Relaxed structures from a DFT study of Ta in place of Al at the 180° domain wall on (21-30) in wurtzite AlN

They can include metastable forms and reference structures, such as a clean host or a free molecule. Learned potentials proposed many of the starting structures, and made any amorphous part.

The defect with the wall at one place (Al107N108Ta, charge +2), relaxed in r2SCAN+rVV10:
216
Lattice="9.9454 0 0 0 8.2116 0 -0.0002 2.931 27.5021" pbc="T T T"
N 2.644 0.241 0.374
N 7.617 0.241 0.374
Al 4.558 0.251 0.377
Al 9.53 0.251 0.376
N 0.158 1.98 0.711
Al 2.072 1.97 0.712
N 5.13 1.981 0.713
Al 7.044 1.97 0.712
N 2.642 5.528 1.396
Al 4.562 5.529 1.398
N 7.615 5.527 1.396
Al 9.534 5.528 1.397
N 0.173 7.276 1.706
Al 2.058 7.271 1.693
N 5.145 7.277 1.708
Al 7.03 7.271 1.693
N 2.657 2.59 2.386
Al 4.546 2.587 2.374
N 7.63 2.59 2.386
Al 9.519 2.587 2.372
N 0.172 4.339 2.722
Al 2.062 4.345 2.709
N 5.144 4.34 2.726
Al 7.034 4.344 2.709
N 2.654 7.867 3.398
Al 4.55 7.868 3.392
N 7.627 7.866 3.397
Al 9.522 7.867 3.389
N 0.169 1.412 3.735
Al 2.065 1.411 3.726
N 5.141 1.413 3.739
Al 7.037 1.411 3.726
N 2.656 4.931 4.416
Al 4.551 4.931 4.405
N 7.628 4.93 4.416
Al 9.523 4.93 4.399
N 0.169 6.688 4.748
Al 2.067 6.69 4.733
Al 7.039 6.69 4.733
N 5.141 6.689 4.751
N 2.656 2 5.432
Al 4.552 1.999 5.415
N 7.628 1.999 5.431
Al 9.524 1.998 5.408
Al 2.067 3.757 5.747
Al 7.037 3.757 5.747
N 0.171 3.755 5.762
N 5.141 3.757 5.772
N 2.655 7.278 6.444
Al 4.552 7.277 6.426
N 7.628 7.277 6.444
Al 9.524 7.276 6.42
N 0.169 0.822 6.778
Al 2.066 0.823 6.76
N 5.14 0.824 6.786
Al 7.036 0.822 6.76
Al 4.552 4.347 7.443
Al 9.522 4.346 7.423
N 2.655 4.346 7.463
N 7.627 4.344 7.462
N 0.168 6.1 7.793
Al 2.064 6.104 7.77
N 5.139 6.105 7.801
Al 7.033 6.103 7.77
Al 9.519 1.41 8.439
N 2.651 1.41 8.48
Al 4.548 1.411 8.454
N 7.625 1.41 8.477
N 0.17 3.168 8.8
Al 2.066 3.166 8.776
N 5.133 3.169 8.823
Al 7.025 3.164 8.777
N 2.656 6.692 9.491
Al 4.547 6.69 9.473
N 7.629 6.694 9.488
Al 9.516 6.688 9.455
N 0.174 8.438 9.814
Al 2.066 8.442 9.804
N 5.135 8.447 9.834
Al 7.021 8.443 9.8
Al 9.491 3.804 10.418
N 2.658 3.761 10.51
Al 4.556 3.769 10.497
N 7.625 3.761 10.5
N 0.155 5.513 10.825
Al 2.085 5.513 10.795
N 5.119 5.513 10.827
Al 7.035 5.514 10.792
Al 9.498 9.009 11.441
N 2.64 9.044 11.512
N 7.608 9.048 11.496
Al 4.572 9.056 11.494
N 0.137 2.567 11.778
Al 2.128 2.556 11.778
Al 7.038 2.568 11.798
N 5.132 2.589 11.865
N 2.166 6.107 12.604
Al 5.225 6.121 12.587
N 7.143 6.115 12.59
Al 0.267 6.183 12.554
Al 2.756 7.84 12.944
N 4.66 7.849 12.943
Al 7.694 7.851 12.938
N 9.625 7.883 12.943
Ta 0.146 3.178 13.61
N 2.113 3.182 13.631
Al 5.265 3.18 13.63
N 7.266 3.172 13.604
N 4.662 4.92 13.936
Al 2.784 4.975 13.945
Al 7.661 4.979 13.943
N 9.602 5.021 13.949
Al 0.284 8.385 14.635
Al 5.237 8.439 14.619
N 7.129 8.444 14.62
N 2.163 8.456 14.62
N 4.664 2.006 14.947
N 9.603 1.943 15.017
Al 2.783 1.971 15.003
Al 7.659 1.969 15.002
N 2.167 5.517 15.629
N 7.133 5.518 15.638
Al 5.235 5.522 15.662
Al 0.286 5.552 15.718
Al 2.763 7.28 16.003
N 4.65 7.28 15.972
Al 7.713 7.277 16.003
N 9.616 7.28 15.993
N 2.165 2.581 16.65
Al 5.234 2.587 16.686
N 7.132 2.583 16.661
Al 0.284 2.585 16.753
Al 2.76 4.345 17.016
N 4.649 4.345 16.988
Al 7.715 4.344 17.014
N 9.621 4.337 16.983
Al 0.265 7.866 17.71
N 2.159 7.863 17.668
Al 5.236 7.862 17.692
N 7.133 7.863 17.671
Al 2.756 9.615 18.041
N 4.646 9.621 18.005
Al 7.715 9.617 18.043
N 9.614 9.617 18.028
Al 0.262 4.932 18.721
N 2.156 4.928 18.679
Al 5.236 4.932 18.709
N 7.134 4.929 18.682
Al 2.75 6.687 19.047
N 4.645 6.688 19.02
Al 7.718 6.688 19.048
N 9.616 6.686 19.025
Al 0.261 10.207 19.743
N 2.156 10.209 19.701
Al 5.233 10.209 19.726
N 7.128 10.209 19.706
N 4.643 3.756 20.034
N 9.615 3.753 20.038
Al 2.748 3.756 20.059
Al 7.717 3.755 20.06
Al 0.26 7.274 20.741
N 2.155 7.275 20.714
Al 5.232 7.276 20.735
N 7.128 7.276 20.716
Al 2.747 9.032 21.076
N 4.642 9.033 21.053
Al 7.716 9.032 21.077
N 9.613 9.03 21.061
N 2.155 4.343 21.728
Al 5.231 4.343 21.748
N 7.128 4.343 21.73
Al 0.259 4.342 21.751
Al 2.746 6.1 22.085
N 4.642 6.1 22.067
Al 7.717 6.1 22.086
N 9.614 6.099 22.069
N 2.155 9.622 22.749
Al 0.258 9.62 22.769
Al 5.23 9.621 22.764
N 7.128 9.622 22.75
Al 2.747 3.169 23.094
N 4.642 3.169 23.082
Al 7.719 3.169 23.095
N 9.614 3.168 23.083
Al 0.26 6.688 23.773
N 2.156 6.686 23.761
Al 5.232 6.688 23.771
N 7.129 6.686 23.762
Al 2.748 8.443 24.107
N 4.643 8.444 24.101
Al 7.72 8.443 24.108
N 9.615 8.443 24.103
Al 0.263 3.754 24.789
N 2.153 3.76 24.773
Al 5.235 3.755 24.788
N 7.125 3.76 24.774
Al 2.751 5.512 25.124
N 4.64 5.509 25.112
Al 7.724 5.511 25.125
N 9.613 5.509 25.113
Al 0.267 9.039 25.805
N 2.152 9.034 25.792
Al 5.239 9.039 25.804
N 7.124 9.034 25.792
Al 2.736 10.782 26.1
N 4.655 10.783 26.102
Al 7.708 10.782 26.1
N 9.628 10.783 26.102
Al 0.253 6.129 26.785
N 2.168 6.118 26.786
Al 5.226 6.129 26.785
N 7.14 6.118 26.787
Al 2.74 7.848 27.121
Al 7.712 7.848 27.121
N 4.654 7.858 27.125
N 9.626 7.858 27.124

The defect with the wall at one place (Al107N108Ta, charge +2), relaxed in r2SCAN+rVV10:
216
Lattice="9.9454 0 0 0 8.2116 0 -0.0002 2.931 27.5021" pbc="T T T"
N 2.644 0.241 0.374
N 7.617 0.241 0.374
Al 4.558 0.251 0.377
Al 9.53 0.251 0.377
N 0.158 1.98 0.712
Al 2.072 1.97 0.713
N 5.13 1.981 0.713
Al 7.044 1.97 0.713
N 2.643 5.528 1.396
Al 4.562 5.529 1.398
N 7.615 5.528 1.396
Al 9.534 5.529 1.397
N 0.173 7.277 1.707
Al 2.058 7.272 1.694
N 5.145 7.277 1.708
Al 7.031 7.272 1.694
N 2.657 2.59 2.387
Al 4.546 2.588 2.375
N 7.63 2.59 2.387
Al 9.519 2.587 2.373
N 0.172 4.339 2.722
Al 2.062 4.345 2.709
N 5.144 4.34 2.725
Al 7.034 4.345 2.709
N 2.654 7.867 3.399
Al 4.549 7.868 3.393
N 7.627 7.867 3.399
Al 9.522 7.868 3.39
N 0.168 1.412 3.736
Al 2.065 1.411 3.727
N 5.141 1.413 3.74
Al 7.037 1.411 3.727
N 2.656 4.932 4.416
Al 4.551 4.931 4.405
N 7.628 4.931 4.415
Al 9.523 4.931 4.399
N 0.169 6.689 4.75
Al 2.067 6.69 4.736
Al 7.039 6.69 4.735
N 5.141 6.69 4.753
N 2.655 2 5.433
Al 4.552 1.999 5.416
N 7.628 2 5.432
Al 9.524 1.998 5.41
Al 2.067 3.758 5.747
Al 7.037 3.757 5.747
N 0.171 3.755 5.761
N 5.141 3.757 5.771
N 2.654 7.279 6.448
Al 4.551 7.279 6.428
N 7.628 7.278 6.446
Al 9.524 7.278 6.422
N 0.169 0.823 6.782
Al 2.065 0.824 6.763
N 5.14 0.825 6.788
Al 7.036 0.824 6.761
Al 4.551 4.347 7.441
Al 9.522 4.347 7.422
N 2.656 4.347 7.46
N 7.627 4.346 7.459
N 0.169 6.099 7.795
Al 2.066 6.103 7.776
N 5.139 6.105 7.803
Al 7.034 6.103 7.773
Al 9.52 1.411 8.445
N 2.651 1.414 8.483
Al 4.549 1.412 8.459
N 7.625 1.413 8.479
N 0.17 3.173 8.798
Al 2.066 3.173 8.777
N 5.134 3.173 8.82
Al 7.025 3.17 8.777
N 2.649 6.686 9.498
Al 4.547 6.693 9.47
N 7.626 6.689 9.492
Al 9.519 6.692 9.451
N 0.169 8.444 9.822
Al 2.066 8.441 9.799
Al 7.023 8.444 9.796
N 5.132 8.451 9.839
Al 9.493 3.798 10.417
N 2.655 3.768 10.507
Al 4.557 3.764 10.492
N 7.623 3.766 10.498
Al 2.063 5.525 10.838
N 5.136 5.516 10.848
Al 7.019 5.522 10.821
N 0.164 5.516 10.854
N 2.657 9.032 11.53
Al 4.554 9.036 11.521
N 7.625 9.035 11.518
Al 9.492 8.988 11.476
N 0.136 2.566 11.772
Al 2.137 2.559 11.771
Al 7.038 2.57 11.788
N 5.127 2.584 11.857
N 2.641 6.109 12.536
Al 4.564 6.133 12.504
N 7.603 6.132 12.514
Al 9.495 6.192 12.47
Al 7.024 7.866 12.849
Al 2.085 7.849 12.857
N 0.159 7.89 12.864
N 5.118 7.865 12.869
Ta 0.154 3.183 13.605
N 2.122 3.176 13.625
Al 5.266 3.18 13.62
N 7.257 3.169 13.595
Al 2.782 4.945 13.983
N 4.687 4.907 13.954
Al 7.629 4.965 13.96
N 9.621 5.006 13.971
N 7.146 8.446 14.636
N 2.172 8.455 14.643
Al 0.267 8.394 14.669
Al 5.221 8.446 14.653
N 4.662 2.008 14.945
N 9.602 1.948 15.014
Al 2.786 1.961 14.999
Al 7.663 1.965 14.994
N 2.162 5.517 15.636
N 7.13 5.523 15.641
Al 0.285 5.55 15.716
Al 5.237 5.521 15.659
Al 2.762 7.279 15.998
N 4.644 7.274 15.974
Al 7.715 7.28 15.997
N 9.611 7.273 15.998
N 2.166 2.582 16.646
Al 5.236 2.591 16.684
N 7.133 2.585 16.655
Al 0.285 2.587 16.752
Al 2.761 4.343 17.021
N 4.649 4.346 16.989
Al 7.717 4.344 17.015
N 9.621 4.338 16.987
Al 0.267 7.864 17.714
N 2.159 7.86 17.668
Al 5.237 7.861 17.694
N 7.132 7.862 17.669
Al 2.755 9.614 18.037
N 4.647 9.621 18.001
Al 7.714 9.617 18.038
N 9.614 9.616 18.024
Al 0.262 4.932 18.722
N 2.156 4.928 18.681
Al 5.237 4.931 18.709
N 7.134 4.929 18.681
Al 2.75 6.686 19.047
N 4.644 6.688 19.02
Al 7.718 6.688 19.046
N 9.615 6.685 19.026
Al 0.261 10.207 19.741
N 2.156 10.208 19.699
Al 5.233 10.209 19.723
N 7.128 10.208 19.702
N 4.643 3.755 20.034
N 9.615 3.753 20.038
Al 2.748 3.754 20.059
Al 7.718 3.754 20.059
Al 0.26 7.274 20.741
N 2.156 7.275 20.715
Al 5.232 7.275 20.735
N 7.129 7.275 20.715
Al 2.747 9.032 21.074
N 4.642 9.033 21.052
Al 7.716 9.032 21.075
N 9.614 9.03 21.059
N 2.155 4.342 21.729
Al 5.232 4.342 21.747
N 7.128 4.343 21.729
Al 0.259 4.342 21.751
Al 2.746 6.1 22.084
N 4.642 6.099 22.066
Al 7.717 6.1 22.085
N 9.614 6.098 22.069
N 2.156 9.621 22.748
N 7.128 9.622 22.749
Al 0.258 9.62 22.768
Al 5.23 9.621 22.763
Al 2.747 3.169 23.093
N 4.642 3.169 23.081
Al 7.719 3.168 23.094
N 9.615 3.168 23.083
Al 0.26 6.687 23.773
N 2.156 6.686 23.761
Al 5.232 6.688 23.771
N 7.129 6.686 23.761
Al 2.748 8.442 24.107
N 4.643 8.444 24.1
Al 7.72 8.442 24.107
N 9.616 8.443 24.102
Al 0.263 3.754 24.788
N 2.153 3.759 24.773
Al 5.236 3.754 24.787
N 7.126 3.759 24.774
Al 2.751 5.511 25.124
N 4.641 5.509 25.112
Al 7.724 5.511 25.124
N 9.613 5.508 25.113
Al 0.267 9.039 25.805
N 2.152 9.034 25.791
Al 5.239 9.039 25.803
N 7.125 9.034 25.791
Al 2.736 10.782 26.1
N 4.656 10.783 26.102
Al 7.709 10.782 26.1
N 9.628 10.783 26.102
Al 0.254 6.129 26.785
N 2.168 6.118 26.787
Al 5.226 6.129 26.785
N 7.14 6.118 26.787
Al 2.74 7.848 27.121
Al 7.712 7.848 27.121
N 4.654 7.858 27.124
N 9.626 7.858 27.124

The defect with the wall at one place (Al107N108Ta, charge +2), relaxed in r2SCAN+rVV10:
216
Lattice="9.9454 0 0 0 8.2116 0 -0.0002 2.931 27.5021" pbc="T T T"
N 2.648 0.241 0.376
N 7.62 0.241 0.376
Al 4.562 0.251 0.379
Al 9.534 0.251 0.378
N 0.161 1.981 0.713
Al 2.076 1.97 0.714
N 5.134 1.981 0.714
Al 7.048 1.97 0.714
N 2.646 5.528 1.398
Al 4.565 5.529 1.4
N 7.618 5.528 1.398
Al 9.537 5.529 1.398
N 0.176 7.277 1.709
Al 2.062 7.272 1.696
N 5.149 7.277 1.71
Al 7.034 7.272 1.696
N 2.66 2.59 2.388
Al 4.549 2.588 2.376
N 7.633 2.59 2.388
Al 9.522 2.587 2.374
N 0.175 4.339 2.724
Al 2.065 4.345 2.711
N 5.147 4.34 2.727
Al 7.037 4.345 2.711
N 2.657 7.867 3.401
Al 4.552 7.868 3.394
N 7.629 7.867 3.401
Al 9.525 7.867 3.392
N 0.171 1.412 3.737
Al 2.068 1.411 3.728
N 5.143 1.413 3.74
Al 7.04 1.411 3.728
N 2.658 4.931 4.417
Al 4.553 4.931 4.406
N 7.63 4.931 4.418
Al 9.525 4.931 4.401
Al 2.069 6.69 4.737
Al 7.041 6.69 4.737
N 0.171 6.688 4.752
N 5.144 6.69 4.755
N 2.657 2 5.433
Al 4.554 1.999 5.416
N 7.63 2 5.434
Al 9.526 1.998 5.411
Al 2.069 3.758 5.749
N 0.172 3.755 5.764
N 5.144 3.757 5.773
Al 7.039 3.758 5.75
N 2.656 7.278 6.449
Al 4.553 7.278 6.429
N 7.63 7.278 6.449
Al 9.526 7.277 6.424
N 0.171 0.823 6.781
Al 2.067 0.824 6.762
N 5.142 0.825 6.788
Al 7.038 0.824 6.762
Al 4.552 4.348 7.442
Al 9.524 4.347 7.425
N 2.657 4.346 7.462
N 7.629 4.346 7.465
N 0.17 6.099 7.798
Al 2.068 6.103 7.777
N 5.141 6.105 7.805
Al 7.036 6.104 7.777
Al 9.522 1.41 8.444
N 2.653 1.414 8.479
Al 4.55 1.412 8.457
N 7.628 1.413 8.479
N 0.17 3.17 8.8
Al 2.069 3.171 8.783
N 5.139 3.171 8.821
Al 7.03 3.168 8.782
N 2.65 6.689 9.498
Al 4.549 6.693 9.474
N 7.628 6.691 9.499
Al 9.522 6.69 9.458
N 0.169 8.444 9.819
Al 2.068 8.446 9.799
Al 7.027 8.447 9.797
N 5.137 8.454 9.836
Al 9.502 3.794 10.421
N 2.652 3.764 10.505
Al 4.551 3.77 10.482
N 7.62 3.757 10.512
Al 2.065 5.521 10.829
Al 7.022 5.522 10.822
N 0.16 5.517 10.861
N 5.134 5.52 10.854
N 2.658 9.037 11.519
Al 4.55 9.025 11.514
N 7.625 9.045 11.524
Al 9.504 8.986 11.474
N 0.182 2.562 11.795
Al 2.125 2.574 11.814
Al 6.999 2.572 11.809
N 5.12 2.589 11.881
N 2.655 6.112 12.542
Al 4.545 6.117 12.532
N 7.625 6.105 12.543
Al 9.499 6.17 12.506
Al 2.09 7.866 12.847
Al 7.031 7.859 12.841
N 0.155 7.886 12.861
N 5.122 7.858 12.862
Al 4.52 3.193 13.541
N 7.664 3.194 13.537
N 2.528 3.173 13.562
Ta 9.632 3.193 13.558
N 5.098 4.92 13.883
N 0.17 5.019 13.909
Al 2.159 4.972 13.908
Al 7.003 4.964 13.877
N 2.174 8.44 14.641
N 7.15 8.444 14.626
Al 5.219 8.455 14.642
Al 0.281 8.392 14.664
Al 7.653 1.937 15.031
N 9.649 1.943 15.036
Al 2.749 1.95 15.017
N 4.657 1.992 14.965
N 7.147 5.516 15.644
N 2.191 5.528 15.674
Al 5.221 5.526 15.69
Al 0.295 5.559 15.757
Al 2.777 7.28 16
N 4.655 7.28 15.972
Al 7.723 7.263 15.986
N 9.613 7.277 15.995
N 2.167 2.583 16.663
Al 5.233 2.588 16.672
N 7.133 2.59 16.655
Al 0.297 2.59 16.756
Al 2.769 4.34 17.024
N 4.651 4.338 16.994
N 9.621 4.335 16.992
Al 7.722 4.351 17.007
Al 0.272 7.87 17.715
N 2.166 7.864 17.669
Al 5.246 7.865 17.694
N 7.141 7.862 17.661
Al 2.764 9.614 18.044
N 4.656 9.623 18.004
Al 7.72 9.615 18.042
N 9.617 9.619 18.028
Al 0.268 4.932 18.729
N 2.161 4.927 18.686
Al 5.244 4.93 18.713
N 7.14 4.928 18.68
Al 2.755 6.687 19.046
N 4.651 6.688 19.018
Al 7.723 6.688 19.043
N 9.622 6.686 19.025
Al 0.267 10.207 19.744
N 2.162 10.208 19.704
Al 5.238 10.209 19.724
N 7.134 10.209 19.703
N 4.649 3.755 20.037
N 9.62 3.753 20.042
Al 2.754 3.755 20.062
Al 7.723 3.755 20.059
Al 0.266 7.274 20.742
N 2.162 7.275 20.715
Al 5.238 7.275 20.734
N 7.135 7.275 20.713
Al 2.753 9.032 21.077
N 4.648 9.033 21.053
Al 7.722 9.032 21.076
N 9.619 9.03 21.062
N 2.161 4.343 21.732
Al 5.237 4.342 21.749
N 7.134 4.343 21.73
Al 0.265 4.342 21.754
Al 2.751 6.1 22.085
N 4.648 6.1 22.067
Al 7.723 6.1 22.084
N 9.62 6.099 22.07
N 7.133 9.622 22.75
Al 0.264 9.62 22.77
N 2.161 9.621 22.75
Al 5.236 9.621 22.764
Al 2.752 3.169 23.096
N 4.648 3.168 23.083
Al 7.724 3.169 23.095
N 9.62 3.167 23.085
Al 0.265 6.687 23.774
N 2.162 6.686 23.762
Al 5.238 6.688 23.771
N 7.134 6.686 23.761
Al 2.753 8.442 24.108
N 4.649 8.444 24.101
Al 7.725 8.443 24.108
N 9.621 8.443 24.104
Al 0.268 3.754 24.79
N 2.158 3.759 24.776
Al 5.24 3.754 24.789
N 7.131 3.759 24.775
Al 2.756 5.511 25.125
N 4.646 5.509 25.113
Al 7.729 5.511 25.125
N 9.618 5.509 25.114
Al 0.272 9.039 25.806
N 2.157 9.034 25.793
Al 5.244 9.039 25.805
N 7.129 9.034 25.793
Al 2.741 10.782 26.102
N 4.66 10.783 26.104
Al 7.713 10.782 26.101
N 9.633 10.783 26.105
Al 0.258 6.129 26.787
N 2.172 6.118 26.788
Al 5.23 6.129 26.786
N 7.144 6.118 26.787
Al 2.744 7.848 27.122
Al 7.716 7.848 27.122
N 4.658 7.858 27.126
N 9.63 7.858 27.126

The defect with the wall at one place (Al107N108Ta, charge +2), relaxed in r2SCAN+rVV10:
216
Lattice="9.9454 0 0 0 8.2116 0 -0.0002 2.931 27.5021" pbc="T T T"
N 2.648 0.241 0.376
N 7.62 0.241 0.376
Al 4.562 0.251 0.379
Al 9.534 0.251 0.378
N 0.161 1.98 0.713
Al 2.076 1.97 0.714
N 5.134 1.981 0.715
Al 7.048 1.97 0.714
N 2.646 5.528 1.398
Al 4.565 5.529 1.4
N 7.618 5.527 1.398
Al 9.537 5.529 1.398
N 0.176 7.277 1.708
Al 2.061 7.271 1.695
N 5.149 7.277 1.71
Al 7.034 7.271 1.695
N 2.66 2.59 2.388
Al 4.549 2.588 2.376
N 7.633 2.59 2.388
Al 9.522 2.587 2.374
N 0.175 4.339 2.725
Al 2.065 4.345 2.711
N 5.147 4.34 2.727
Al 7.037 4.345 2.711
N 2.656 7.867 3.4
Al 4.552 7.868 3.393
N 7.629 7.867 3.4
Al 9.524 7.868 3.391
N 0.171 1.412 3.737
Al 2.067 1.411 3.728
N 5.143 1.413 3.74
Al 7.039 1.411 3.728
N 2.657 4.931 4.418
Al 4.552 4.931 4.406
N 7.63 4.931 4.418
Al 9.525 4.931 4.402
Al 2.069 6.69 4.735
Al 7.04 6.69 4.736
N 0.17 6.689 4.751
N 5.143 6.69 4.754
N 2.656 2 5.433
Al 4.553 1.999 5.416
N 7.629 2 5.434
Al 9.525 1.998 5.411
Al 2.068 3.757 5.749
N 0.171 3.755 5.765
N 5.143 3.757 5.773
Al 7.038 3.757 5.75
N 2.655 7.278 6.447
Al 4.551 7.279 6.428
N 7.628 7.278 6.448
Al 9.524 7.278 6.422
N 0.169 0.823 6.782
Al 2.066 0.824 6.763
N 5.14 0.825 6.788
Al 7.036 0.824 6.763
Al 4.55 4.347 7.441
Al 9.522 4.347 7.426
N 2.654 4.346 7.463
N 7.627 4.346 7.465
N 0.168 6.1 7.796
Al 2.066 6.103 7.775
N 5.139 6.104 7.803
Al 7.034 6.104 7.775
Al 9.518 1.411 8.444
N 2.651 1.414 8.48
Al 4.547 1.413 8.457
N 7.624 1.413 8.481
N 0.167 3.17 8.805
Al 2.066 3.171 8.785
N 5.136 3.172 8.822
Al 7.027 3.169 8.783
N 2.648 6.691 9.494
Al 4.545 6.692 9.47
N 7.625 6.69 9.496
Al 9.519 6.692 9.454
N 0.166 8.447 9.822
Al 2.066 8.447 9.804
Al 7.025 8.445 9.801
N 5.134 8.451 9.836
Al 9.502 3.794 10.427
N 2.645 3.766 10.508
Al 4.544 3.769 10.485
N 7.619 3.758 10.516
Al 2.063 5.526 10.826
Al 7.02 5.525 10.822
N 0.159 5.521 10.852
N 5.131 5.522 10.851
N 2.645 9.031 11.525
Al 4.544 9.024 11.509
N 7.619 9.038 11.527
Al 9.501 8.99 11.474
N 0.175 2.576 11.822
Al 2.131 2.576 11.825
Al 6.984 2.565 11.796
N 5.108 2.588 11.876
N 2.647 6.118 12.538
Al 4.542 6.112 12.527
N 7.624 6.106 12.542
Al 9.503 6.157 12.496
N 0.165 7.884 12.88
Al 2.066 7.872 12.882
N 5.136 7.862 12.883
Al 7.019 7.867 12.881
N 2.598 3.171 13.57
Al 4.526 3.174 13.57
N 7.614 3.171 13.564
Ta 9.564 3.182 13.578
N 5.088 4.925 13.882
N 0.174 4.995 13.892
Al 2.171 4.966 13.897
Al 6.988 4.972 13.871
Al 9.525 8.412 14.571
N 2.637 8.451 14.565
Al 4.558 8.459 14.56
N 7.622 8.462 14.555
Al 6.992 1.942 14.939
N 5.098 1.999 14.903
N 0.179 1.957 14.951
Al 2.163 1.968 14.951
N 7.143 5.51 15.64
N 2.19 5.52 15.665
Al 5.223 5.53 15.687
Al 0.301 5.56 15.74
Al 7.704 7.242 16.02
Al 2.764 7.257 16.03
N 4.67 7.267 15.995
N 9.629 7.261 16.01
N 2.192 2.592 16.691
Al 5.223 2.598 16.717
N 7.149 2.586 16.666
Al 0.297 2.6 16.781
Al 2.776 4.342 17.024
N 4.651 4.346 16.997
Al 7.726 4.335 16.998
N 9.624 4.338 16.982
Al 0.275 7.868 17.704
N 2.163 7.868 17.674
Al 5.249 7.865 17.691
N 7.137 7.866 17.669
Al 2.769 9.614 18.046
N 4.653 9.617 18.014
Al 7.726 9.621 18.027
N 9.62 9.616 18.023
Al 0.269 4.937 18.725
N 2.162 4.931 18.684
Al 5.248 4.936 18.715
N 7.144 4.929 18.674
N 4.652 6.691 19.022
Al 7.726 6.688 19.047
N 9.623 6.69 19.024
Al 2.757 6.688 19.052
Al 0.269 10.205 19.744
N 2.163 10.208 19.707
Al 5.244 10.208 19.731
N 7.138 10.207 19.7
N 4.651 3.755 20.035
N 9.622 3.753 20.037
Al 2.754 3.755 20.061
Al 7.724 3.754 20.055
Al 0.266 7.275 20.742
N 2.162 7.276 20.718
Al 5.239 7.276 20.737
N 7.135 7.275 20.715
Al 2.753 9.033 21.079
N 4.649 9.033 21.057
Al 7.723 9.033 21.075
N 9.62 9.03 21.062
N 2.162 4.343 21.731
Al 5.238 4.342 21.749
N 7.135 4.342 21.727
Al 0.266 4.342 21.752
Al 2.752 6.1 22.087
N 4.648 6.1 22.069
Al 7.724 6.1 22.085
N 9.62 6.098 22.07
N 7.134 9.621 22.75
Al 0.264 9.62 22.77
N 2.161 9.622 22.752
Al 5.237 9.621 22.767
Al 2.753 3.169 23.096
N 4.648 3.169 23.083
Al 7.725 3.169 23.094
N 9.62 3.168 23.084
Al 0.265 6.687 23.774
N 2.162 6.686 23.763
Al 5.238 6.688 23.773
N 7.135 6.686 23.762
Al 2.754 8.443 24.11
N 4.649 8.444 24.103
Al 7.726 8.442 24.108
N 9.621 8.443 24.104
Al 0.268 3.754 24.79
N 2.158 3.76 24.776
Al 5.24 3.755 24.789
N 7.131 3.759 24.774
Al 2.756 5.511 25.126
N 4.645 5.509 25.114
Al 7.729 5.511 25.125
N 9.618 5.509 25.114
Al 0.271 9.039 25.807
N 2.157 9.034 25.794
Al 5.244 9.039 25.806
N 7.129 9.034 25.793
Al 2.741 10.782 26.102
N 4.66 10.783 26.104
Al 7.713 10.782 26.101
N 9.632 10.783 26.104
Al 0.257 6.129 26.787
N 2.172 6.118 26.788
Al 5.23 6.129 26.787
N 7.144 6.118 26.788
Al 2.744 7.848 27.123
Al 7.716 7.848 27.122
N 4.658 7.858 27.127
N 9.63 7.858 27.126
